Relaxed structures from a DFT study of the reaction GeH4(g) → GeH3* + H* (dissociative adsorption) at facing atoms of two dimer rows (bare Si and bare Si) on clean Si(001)-2×1

They can include metastable forms and reference structures, such as a clean host or a free molecule. Learned potentials proposed many of the starting structures, and made any amorphous part.

A slab (GeH36Si112), relaxed in r2SCAN+rVV10 with the first 64 atoms held:
149
Lattice="15.3748 0 0 0 15.3748 0 0 0 25" pbc="T T F"
H 1.922 0.789 6
H 5.766 0.789 6
H 9.609 0.789 6
H 13.453 0.789 6
H 1.922 3.055 6
H 5.766 3.055 6
H 9.609 3.055 6
H 13.453 3.055 6
H 1.922 4.633 6
H 5.766 4.633 6
H 9.609 4.633 6
H 13.453 4.633 6
H 1.922 6.899 6
H 5.766 6.899 6
H 9.609 6.899 6
H 13.453 6.899 6
H 1.922 8.476 6
H 5.766 8.476 6
H 9.609 8.476 6
H 13.453 8.476 6
H 1.922 10.742 6
H 5.766 10.742 6
H 9.609 10.742 6
H 13.453 10.742 6
H 1.922 12.32 6
H 5.766 12.32 6
H 9.609 12.32 6
H 13.453 12.32 6
H 1.922 14.586 6
H 5.766 14.586 6
H 9.609 14.586 6
H 13.453 14.586 6
Si 1.922 1.922 6.968
Si 5.766 1.922 6.968
Si 9.609 1.922 6.968
Si 13.453 1.922 6.968
Si 1.922 5.766 6.968
Si 5.766 5.766 6.968
Si 9.609 5.766 6.968
Si 13.453 5.766 6.968
Si 1.922 9.609 6.968
Si 5.766 9.609 6.968
Si 9.609 9.609 6.968
Si 13.453 9.609 6.968
Si 1.922 13.453 6.968
Si 5.766 13.453 6.968
Si 9.609 13.453 6.968
Si 13.453 13.453 6.968
Si 0 1.922 8.327
Si 3.844 1.922 8.327
Si 7.687 1.922 8.327
Si 11.531 1.922 8.327
Si 0 5.766 8.327
Si 3.844 5.766 8.327
Si 7.687 5.766 8.327
Si 11.531 5.766 8.327
Si 0 9.609 8.327
Si 3.844 9.609 8.327
Si 7.687 9.609 8.327
Si 11.531 9.609 8.327
Si 0 13.453 8.327
Si 3.844 13.453 8.327
Si 7.687 13.453 8.327
Si 11.531 13.453 8.327
Si 3.862 0 9.688
Si 7.625 0 9.682
Si 11.547 0 9.687
Si 15.312 0 9.682
Si 3.902 3.842 9.679
Si 7.672 3.841 9.683
Si 11.588 3.844 9.688
Si 15.348 3.844 9.688
Si 3.859 7.687 9.685
Si 7.639 7.687 9.679
Si 11.563 7.687 9.678
Si 15.311 7.687 9.681
Si 3.902 11.533 9.679
Si 7.673 11.533 9.683
Si 11.588 11.531 9.688
Si 15.348 11.53 9.689
Si 1.891 0 10.943
Si 9.577 0 10.942
Si 1.948 3.842 10.936
Si 1.89 7.687 10.941
Si 9.598 7.687 10.931
Si 1.948 11.533 10.937
Si 9.631 3.839 10.953
Si 9.632 11.536 10.953
Si 5.742 0 11.145
Si 13.427 0 11.142
Si 5.792 3.835 11.131
Si 5.748 7.687 11.127
Si 13.434 7.687 11.146
Si 5.792 11.539 11.131
Si 13.473 3.851 11.154
Si 13.473 11.523 11.154
Si 1.926 1.924 12.268
Si 9.608 1.915 12.277
Si 1.919 5.762 12.264
Si 9.676 5.771 12.257
Si 1.92 9.613 12.264
Si 9.675 9.604 12.257
Si 1.926 13.451 12.268
Si 9.609 13.46 12.278
Si 5.753 5.763 12.525
Si 5.752 9.61 12.526
Si 5.772 1.923 12.556
Si 13.456 1.92 12.551
Si 13.433 5.773 12.567
Si 13.433 9.601 12.568
Si 5.773 13.451 12.555
Si 13.457 13.455 12.551
Si 7.802 5.768 13.74
Si 7.801 9.605 13.74
Si 0.111 1.816 13.805
Si 7.797 1.802 13.821
Si 3.742 2.033 13.804
Si 11.431 2.017 13.807
Si 3.736 5.653 13.794
Si 11.407 5.794 13.832
Si 0.101 5.872 13.799
Si 0.102 9.501 13.8
Si 11.406 9.58 13.832
Si 3.737 9.723 13.796
Si 3.743 13.344 13.804
Si 11.432 13.359 13.808
Si 0.111 13.556 13.805
Si 7.796 13.572 13.821
Si 2.863 0.001 14.538
Si 10.532 0 14.55
Si 0.991 3.848 14.54
Si 8.754 3.797 14.534
Si 2.858 7.688 14.52
Si 0.994 11.525 14.54
Si 8.752 11.576 14.533
Si 8.795 7.687 14.669
Si 10.958 3.881 15.198
Si 10.955 11.494 15.196
Si 0.64 -0.001 15.258
Si 8.306 0 15.288
Si 3.221 3.847 15.267
Si 0.643 7.686 15.251
Si 11.061 7.687 15.255
Si 3.223 11.53 15.267
H 5.586 7.647 15.944
H 8.042 7.695 16.376
Ge 6.614 7.609 17.064
H 6.617 6.29 17.813
H 6.544 8.827 17.966

A slab (GeH36Si112), relaxed in r2SCAN+rVV10 with the first 64 atoms held:
149
Lattice="15.3748 0 0 0 15.3748 0 0 0 25" pbc="T T F"
H 1.922 0.789 6
H 5.766 0.789 6
H 9.609 0.789 6
H 13.453 0.789 6
H 1.922 3.055 6
H 5.766 3.055 6
H 9.609 3.055 6
H 13.453 3.055 6
H 1.922 4.633 6
H 5.766 4.633 6
H 9.609 4.633 6
H 13.453 4.633 6
H 1.922 6.899 6
H 5.766 6.899 6
H 9.609 6.899 6
H 13.453 6.899 6
H 1.922 8.476 6
H 5.766 8.476 6
H 9.609 8.476 6
H 13.453 8.476 6
H 1.922 10.742 6
H 5.766 10.742 6
H 9.609 10.742 6
H 13.453 10.742 6
H 1.922 12.32 6
H 5.766 12.32 6
H 9.609 12.32 6
H 13.453 12.32 6
H 1.922 14.586 6
H 5.766 14.586 6
H 9.609 14.586 6
H 13.453 14.586 6
Si 1.922 1.922 6.968
Si 5.766 1.922 6.968
Si 9.609 1.922 6.968
Si 13.453 1.922 6.968
Si 1.922 5.766 6.968
Si 5.766 5.766 6.968
Si 9.609 5.766 6.968
Si 13.453 5.766 6.968
Si 1.922 9.609 6.968
Si 5.766 9.609 6.968
Si 9.609 9.609 6.968
Si 13.453 9.609 6.968
Si 1.922 13.453 6.968
Si 5.766 13.453 6.968
Si 9.609 13.453 6.968
Si 13.453 13.453 6.968
Si 0 1.922 8.327
Si 3.844 1.922 8.327
Si 7.687 1.922 8.327
Si 11.531 1.922 8.327
Si 0 5.766 8.327
Si 3.844 5.766 8.327
Si 7.687 5.766 8.327
Si 11.531 5.766 8.327
Si 0 9.609 8.327
Si 3.844 9.609 8.327
Si 7.687 9.609 8.327
Si 11.531 9.609 8.327
Si 0 13.453 8.327
Si 3.844 13.453 8.327
Si 7.687 13.453 8.327
Si 11.531 13.453 8.327
Si 3.859 0 9.684
Si 7.622 0 9.681
Si 11.55 0 9.687
Si 15.314 0 9.684
Si 3.904 3.845 9.684
Si 7.67 3.844 9.686
Si 11.596 3.843 9.683
Si 15.358 3.841 9.684
Si 3.859 7.687 9.684
Si 7.623 7.687 9.68
Si 11.549 7.687 9.685
Si 15.309 7.687 9.679
Si 3.905 11.53 9.684
Si 7.67 11.53 9.687
Si 11.596 11.531 9.683
Si 15.359 11.533 9.684
Si 1.894 0 10.945
Si 9.577 0 10.938
Si 1.948 3.844 10.944
Si 9.641 3.845 10.941
Si 1.888 7.687 10.934
Si 9.578 7.687 10.937
Si 1.948 11.531 10.943
Si 9.641 11.53 10.941
Si 5.736 0 11.141
Si 13.427 0 11.145
Si 5.792 3.847 11.143
Si 13.484 3.841 11.141
Si 5.738 7.687 11.139
Si 13.426 7.687 11.14
Si 5.792 11.528 11.143
Si 13.484 11.533 11.141
Si 1.926 1.922 12.272
Si 9.609 1.922 12.266
Si 1.918 5.767 12.259
Si 9.612 5.768 12.268
Si 1.919 9.608 12.258
Si 9.612 9.606 12.268
Si 1.926 13.453 12.272
Si 9.609 13.453 12.267
Si 5.764 1.923 12.548
Si 13.467 5.763 12.545
Si 13.467 9.611 12.545
Si 5.764 13.451 12.548
Si 13.458 1.921 12.555
Si 5.761 5.771 12.552
Si 5.761 9.604 12.553
Si 13.458 13.453 12.554
Si 0.114 1.819 13.809
Si 7.791 1.813 13.8
Si 3.742 2.035 13.808
Si 11.425 2.026 13.802
Si 3.714 5.679 13.776
Si 11.438 5.652 13.793
Si 0.114 5.887 13.805
Si 7.795 5.874 13.803
Si 0.115 9.486 13.805
Si 7.795 9.5 13.803
Si 3.714 9.696 13.776
Si 11.438 9.724 13.794
Si 3.742 13.341 13.808
Si 11.426 13.351 13.803
Si 0.113 13.554 13.809
Si 7.79 13.56 13.8
Si 2.87 0 14.542
Si 10.528 0.001 14.536
Si 8.677 3.842 14.532
Si 0.995 3.856 14.528
Si 10.578 7.688 14.524
Si 0.995 11.517 14.528
Si 8.677 11.532 14.533
Si 2.905 7.688 14.699
Si 3.219 3.866 15.243
Si 3.218 11.51 15.243
Si 0.647 -0.001 15.256
Si 8.303 -0.001 15.263
Si 10.901 3.844 15.255
Si 0.582 7.687 15.317
Si 8.359 7.686 15.252
Si 10.901 11.532 15.256
H 5.602 6.411 16.418
H 3.479 7.688 16.382
H 5.6 8.966 16.421
Ge 4.994 7.687 16.955
H 4.78 7.686 18.459

A slab (GeH36Si112), relaxed in r2SCAN+rVV10 with the first 64 atoms held:
149
Lattice="15.3748 0 0 0 15.3748 0 0 0 25" pbc="T T F"
H 1.922 0.789 6
H 5.766 0.789 6
H 9.609 0.789 6
H 13.453 0.789 6
H 1.922 3.055 6
H 5.766 3.055 6
H 9.609 3.055 6
H 13.453 3.055 6
H 1.922 4.633 6
H 5.766 4.633 6
H 9.609 4.633 6
H 13.453 4.633 6
H 1.922 6.899 6
H 5.766 6.899 6
H 9.609 6.899 6
H 13.453 6.899 6
H 1.922 8.476 6
H 5.766 8.476 6
H 9.609 8.476 6
H 13.453 8.476 6
H 1.922 10.742 6
H 5.766 10.742 6
H 9.609 10.742 6
H 13.453 10.742 6
H 1.922 12.32 6
H 5.766 12.32 6
H 9.609 12.32 6
H 13.453 12.32 6
H 1.922 14.586 6
H 5.766 14.586 6
H 9.609 14.586 6
H 13.453 14.586 6
Si 1.922 1.922 6.968
Si 5.766 1.922 6.968
Si 9.609 1.922 6.968
Si 13.453 1.922 6.968
Si 1.922 5.766 6.968
Si 5.766 5.766 6.968
Si 9.609 5.766 6.968
Si 13.453 5.766 6.968
Si 1.922 9.609 6.968
Si 5.766 9.609 6.968
Si 9.609 9.609 6.968
Si 13.453 9.609 6.968
Si 1.922 13.453 6.968
Si 5.766 13.453 6.968
Si 9.609 13.453 6.968
Si 13.453 13.453 6.968
Si 0 1.922 8.327
Si 3.844 1.922 8.327
Si 7.687 1.922 8.327
Si 11.531 1.922 8.327
Si 0 5.766 8.327
Si 3.844 5.766 8.327
Si 7.687 5.766 8.327
Si 11.531 5.766 8.327
Si 0 9.609 8.327
Si 3.844 9.609 8.327
Si 7.687 9.609 8.327
Si 11.531 9.609 8.327
Si 0 13.453 8.327
Si 3.844 13.453 8.327
Si 7.687 13.453 8.327
Si 11.531 13.453 8.327
Si 3.861 0 9.689
Si 7.625 0 9.681
Si 11.547 0 9.688
Si 15.312 0 9.682
Si 3.902 3.842 9.678
Si 7.672 3.841 9.682
Si 11.589 3.843 9.688
Si 15.348 3.845 9.689
Si 3.858 7.687 9.684
Si 7.639 7.687 9.678
Si 11.564 7.687 9.678
Si 15.311 7.687 9.682
Si 3.902 11.533 9.678
Si 7.673 11.533 9.683
Si 11.588 11.531 9.688
Si 15.348 11.53 9.689
Si 1.891 0 10.944
Si 9.576 0 10.943
Si 1.948 3.843 10.936
Si 1.89 7.687 10.943
Si 9.599 7.687 10.928
Si 1.948 11.532 10.936
Si 9.632 3.839 10.951
Si 9.632 11.536 10.952
Si 5.742 0 11.144
Si 13.427 0 11.144
Si 5.792 3.834 11.129
Si 5.747 7.687 11.125
Si 13.434 7.687 11.149
Si 5.792 11.54 11.129
Si 13.472 3.853 11.157
Si 13.472 11.522 11.157
Si 1.925 1.925 12.268
Si 9.608 1.916 12.278
Si 1.921 5.762 12.266
Si 9.677 5.771 12.253
Si 1.921 9.613 12.266
Si 9.677 9.603 12.254
Si 1.926 13.45 12.268
Si 9.608 13.46 12.279
Si 5.752 5.763 12.522
Si 5.751 9.611 12.522
Si 5.772 1.924 12.554
Si 13.456 1.92 12.554
Si 13.431 5.774 12.573
Si 13.43 9.6 12.574
Si 5.772 13.451 12.553
Si 13.457 13.454 12.554
Si 7.802 5.768 13.729
Si 7.801 9.605 13.73
Si 0.113 1.818 13.808
Si 7.794 1.802 13.82
Si 3.744 2.034 13.801
Si 11.429 2.017 13.809
Si 3.74 5.653 13.797
Si 11.4 5.796 13.837
Si 0.103 5.87 13.802
Si 0.103 9.503 13.802
Si 11.4 9.578 13.837
Si 3.739 9.724 13.797
Si 3.744 13.342 13.801
Si 11.43 13.359 13.81
Si 0.113 13.554 13.807
Si 7.793 13.573 13.82
Si 2.87 0 14.534
Si 1 3.847 14.541
Si 8.749 3.799 14.532
Si 2.865 7.688 14.524
Si 1.001 11.525 14.541
Si 8.746 11.575 14.532
Si 10.527 0.001 14.551
Si 8.784 7.687 14.662
Si 10.95 3.881 15.2
Si 0.649 7.686 15.25
Si 10.948 11.494 15.197
Si 8.3 0 15.288
Si 3.231 3.845 15.269
Si 11.043 7.687 15.261
Si 3.232 11.531 15.27
Si 0.65 15.373 15.254
H 7.928 7.683 16.366
H 5.81 6.393 16.5
H 5.776 8.916 16.476
Ge 6.47 7.669 16.996
H 6.681 7.686 18.498

A slab (GeH38Si112), relaxed in r2SCAN+rVV10 with the first 64 atoms held:
151
Lattice="15.3748 0 0 0 15.3748 0 0 0 25" pbc="T T F"
H 1.922 0.789 6
H 5.766 0.789 6
H 9.609 0.789 6
H 13.453 0.789 6
H 1.922 3.055 6
H 5.766 3.055 6
H 9.609 3.055 6
H 13.453 3.055 6
H 1.922 4.633 6
H 5.766 4.633 6
H 9.609 4.633 6
H 13.453 4.633 6
H 1.922 6.899 6
H 5.766 6.899 6
H 9.609 6.899 6
H 13.453 6.899 6
H 1.922 8.476 6
H 5.766 8.476 6
H 9.609 8.476 6
H 13.453 8.476 6
H 1.922 10.742 6
H 5.766 10.742 6
H 9.609 10.742 6
H 13.453 10.742 6
H 1.922 12.32 6
H 5.766 12.32 6
H 9.609 12.32 6
H 13.453 12.32 6
H 1.922 14.586 6
H 5.766 14.586 6
H 9.609 14.586 6
H 13.453 14.586 6
Si 1.922 1.922 6.968
Si 5.766 1.922 6.968
Si 9.609 1.922 6.968
Si 13.453 1.922 6.968
Si 1.922 5.766 6.968
Si 5.766 5.766 6.968
Si 9.609 5.766 6.968
Si 13.453 5.766 6.968
Si 1.922 9.609 6.968
Si 5.766 9.609 6.968
Si 9.609 9.609 6.968
Si 13.453 9.609 6.968
Si 1.922 13.453 6.968
Si 5.766 13.453 6.968
Si 9.609 13.453 6.968
Si 13.453 13.453 6.968
Si 0 1.922 8.327
Si 3.844 1.922 8.327
Si 7.687 1.922 8.327
Si 11.531 1.922 8.327
Si 0 5.766 8.327
Si 3.844 5.766 8.327
Si 7.687 5.766 8.327
Si 11.531 5.766 8.327
Si 0 9.609 8.327
Si 3.844 9.609 8.327
Si 7.687 9.609 8.327
Si 11.531 9.609 8.327
Si 0 13.453 8.327
Si 3.844 13.453 8.327
Si 7.687 13.453 8.327
Si 11.531 13.453 8.327
Si 3.858 0 9.688
Si 7.623 0 9.682
Si 11.546 0 9.688
Si 15.311 0 9.682
Si 3.897 3.843 9.686
Si 7.668 3.842 9.687
Si 11.586 3.842 9.684
Si 15.357 3.842 9.687
Si 3.871 7.687 9.677
Si 7.63 7.687 9.677
Si 11.559 7.687 9.678
Si 15.318 7.687 9.678
Si 3.897 11.532 9.685
Si 7.669 11.533 9.687
Si 11.586 11.532 9.684
Si 15.357 11.532 9.687
Si 1.888 0 10.944
Si 9.575 0 10.944
Si 1.903 7.687 10.926
Si 9.59 7.688 10.924
Si 1.944 3.848 10.956
Si 9.632 3.846 10.953
Si 1.944 11.527 10.956
Si 9.632 11.529 10.953
Si 5.738 0 11.145
Si 13.427 -0.001 11.145
Si 5.787 3.838 11.137
Si 13.476 3.839 11.137
Si 5.747 7.687 11.135
Si 13.437 7.687 11.137
Si 5.788 11.536 11.137
Si 13.476 11.535 11.137
Si 1.921 1.919 12.279
Si 9.61 1.919 12.276
Si 1.957 5.779 12.26
Si 9.645 5.778 12.254
Si 1.957 9.595 12.259
Si 9.645 9.598 12.254
Si 1.921 13.456 12.279
Si 9.611 13.455 12.277
Si 5.748 5.76 12.537
Si 13.438 5.76 12.539
Si 5.748 9.614 12.537
Si 13.438 9.614 12.539
Si 5.769 1.92 12.556
Si 13.459 1.921 12.555
Si 5.769 13.454 12.556
Si 13.459 13.453 12.555
Si 7.798 5.81 13.743
Si 7.798 9.565 13.743
Si 0.107 1.803 13.82
Si 7.797 1.806 13.818
Si 3.742 2.021 13.811
Si 11.431 2.02 13.808
Si 3.726 5.71 13.799
Si 11.411 5.714 13.795
Si 0.111 5.803 13.754
Si 0.111 9.57 13.753
Si 3.725 9.665 13.798
Si 11.41 9.662 13.796
Si 3.741 13.354 13.811
Si 11.431 13.353 13.809
Si 0.108 13.569 13.821
Si 7.796 13.568 13.819
Si 1.037 3.811 14.539
Si 8.72 3.818 14.536
Si 1.037 11.562 14.536
Si 8.719 11.557 14.537
Si 2.846 0 14.551
Si 10.546 0 14.555
Si 0.793 7.686 15.004
Si 3.196 7.687 14.978
Si 8.461 7.688 15.012
Si 10.868 7.688 14.974
Si 3.249 3.861 15.235
Si 10.933 3.863 15.222
Si 3.248 11.514 15.235
Si 10.932 11.512 15.225
Si 0.621 -0.001 15.288
Si 8.318 0 15.277
H 0.222 7.686 16.381
H 3.701 7.687 16.383
H 11.372 7.688 16.38
Ge 7.484 7.685 17.187
H 6.631 6.433 17.372
H 6.595 8.913 17.361
H 8.567 7.705 18.26

A slab (GeH36Si112), relaxed in r2SCAN+rVV10 with the first 64 atoms held:
149
Lattice="15.3748 0 0 0 15.3748 0 0 0 25" pbc="T T F"
H 1.922 0.789 6
H 5.766 0.789 6
H 9.609 0.789 6
H 13.453 0.789 6
H 1.922 3.055 6
H 5.766 3.055 6
H 9.609 3.055 6
H 13.453 3.055 6
H 1.922 4.633 6
H 5.766 4.633 6
H 9.609 4.633 6
H 13.453 4.633 6
H 1.922 6.899 6
H 5.766 6.899 6
H 9.609 6.899 6
H 13.453 6.899 6
H 1.922 8.476 6
H 5.766 8.476 6
H 9.609 8.476 6
H 13.453 8.476 6
H 1.922 10.742 6
H 5.766 10.742 6
H 9.609 10.742 6
H 13.453 10.742 6
H 1.922 12.32 6
H 5.766 12.32 6
H 9.609 12.32 6
H 13.453 12.32 6
H 1.922 14.586 6
H 5.766 14.586 6
H 9.609 14.586 6
H 13.453 14.586 6
Si 1.922 1.922 6.968
Si 5.766 1.922 6.968
Si 9.609 1.922 6.968
Si 13.453 1.922 6.968
Si 1.922 5.766 6.968
Si 5.766 5.766 6.968
Si 9.609 5.766 6.968
Si 13.453 5.766 6.968
Si 1.922 9.609 6.968
Si 5.766 9.609 6.968
Si 9.609 9.609 6.968
Si 13.453 9.609 6.968
Si 1.922 13.453 6.968
Si 5.766 13.453 6.968
Si 9.609 13.453 6.968
Si 13.453 13.453 6.968
Si 0 1.922 8.327
Si 3.844 1.922 8.327
Si 7.687 1.922 8.327
Si 11.531 1.922 8.327
Si 0 5.766 8.327
Si 3.844 5.766 8.327
Si 7.687 5.766 8.327
Si 11.531 5.766 8.327
Si 0 9.609 8.327
Si 3.844 9.609 8.327
Si 7.687 9.609 8.327
Si 11.531 9.609 8.327
Si 0 13.453 8.327
Si 3.844 13.453 8.327
Si 7.687 13.453 8.327
Si 11.531 13.453 8.327
Si 3.861 0 9.687
Si 7.623 0 9.681
Si 11.546 0 9.688
Si 15.312 0 9.681
Si 3.898 3.843 9.684
Si 7.669 3.842 9.685
Si 11.583 3.842 9.685
Si 15.358 3.843 9.687
Si 3.868 7.687 9.681
Si 7.634 7.687 9.681
Si 11.557 7.687 9.678
Si 15.32 7.687 9.68
Si 3.897 11.532 9.684
Si 7.669 11.533 9.685
Si 11.583 11.532 9.685
Si 15.358 11.532 9.687
Si 1.89 0 10.94
Si 9.575 0 10.943
Si 1.9 7.688 10.937
Si 9.595 7.687 10.934
Si 1.946 3.847 10.955
Si 9.63 3.844 10.956
Si 1.946 11.528 10.955
Si 9.63 11.531 10.956
Si 5.74 0 11.144
Si 13.427 0 11.142
Si 5.788 3.836 11.132
Si 13.476 3.836 11.134
Si 5.748 7.687 11.136
Si 13.435 7.687 11.134
Si 5.788 11.539 11.132
Si 13.475 11.538 11.134
Si 1.925 1.918 12.273
Si 9.608 1.917 12.276
Si 1.961 5.777 12.27
Si 9.643 5.776 12.264
Si 1.962 9.598 12.27
Si 9.643 9.598 12.263
Si 1.925 13.458 12.273
Si 9.607 13.457 12.277
Si 5.751 5.755 12.532
Si 13.435 5.759 12.532
Si 5.751 9.619 12.532
Si 13.435 9.615 12.532
Si 5.771 1.92 12.553
Si 13.459 1.919 12.553
Si 5.772 13.454 12.553
Si 13.459 13.455 12.553
Si 7.793 5.803 13.745
Si 7.793 9.572 13.745
Si 0.111 1.803 13.813
Si 7.795 1.802 13.818
Si 3.744 2.022 13.806
Si 11.43 2.017 13.804
Si 3.736 5.705 13.801
Si 11.42 5.696 13.797
Si 0.097 5.797 13.758
Si 0.096 9.575 13.759
Si 3.736 9.671 13.801
Si 11.42 9.678 13.796
Si 3.744 13.354 13.806
Si 11.43 13.358 13.805
Si 0.111 13.57 13.813
Si 7.794 13.573 13.819
Si 2.854 0.001 14.547
Si 10.54 0 14.546
Si 1.038 3.812 14.536
Si 8.717 3.812 14.53
Si 1.038 11.56 14.535
Si 8.716 11.562 14.531
Si 0.821 7.686 14.941
Si 10.843 7.687 14.892
Si 3.219 7.687 14.974
Si 8.459 7.687 15.004
Si 3.253 3.858 15.235
Si 10.929 3.851 15.228
Si 3.253 11.518 15.235
Si 10.928 11.524 15.228
Si 0.63 -0.001 15.277
Si 8.316 0 15.285
H 3.706 7.687 16.384
Ge 7.496 7.688 17.185
H 6.647 6.433 17.376
H 6.599 8.912 17.353
H 8.579 7.719 18.256
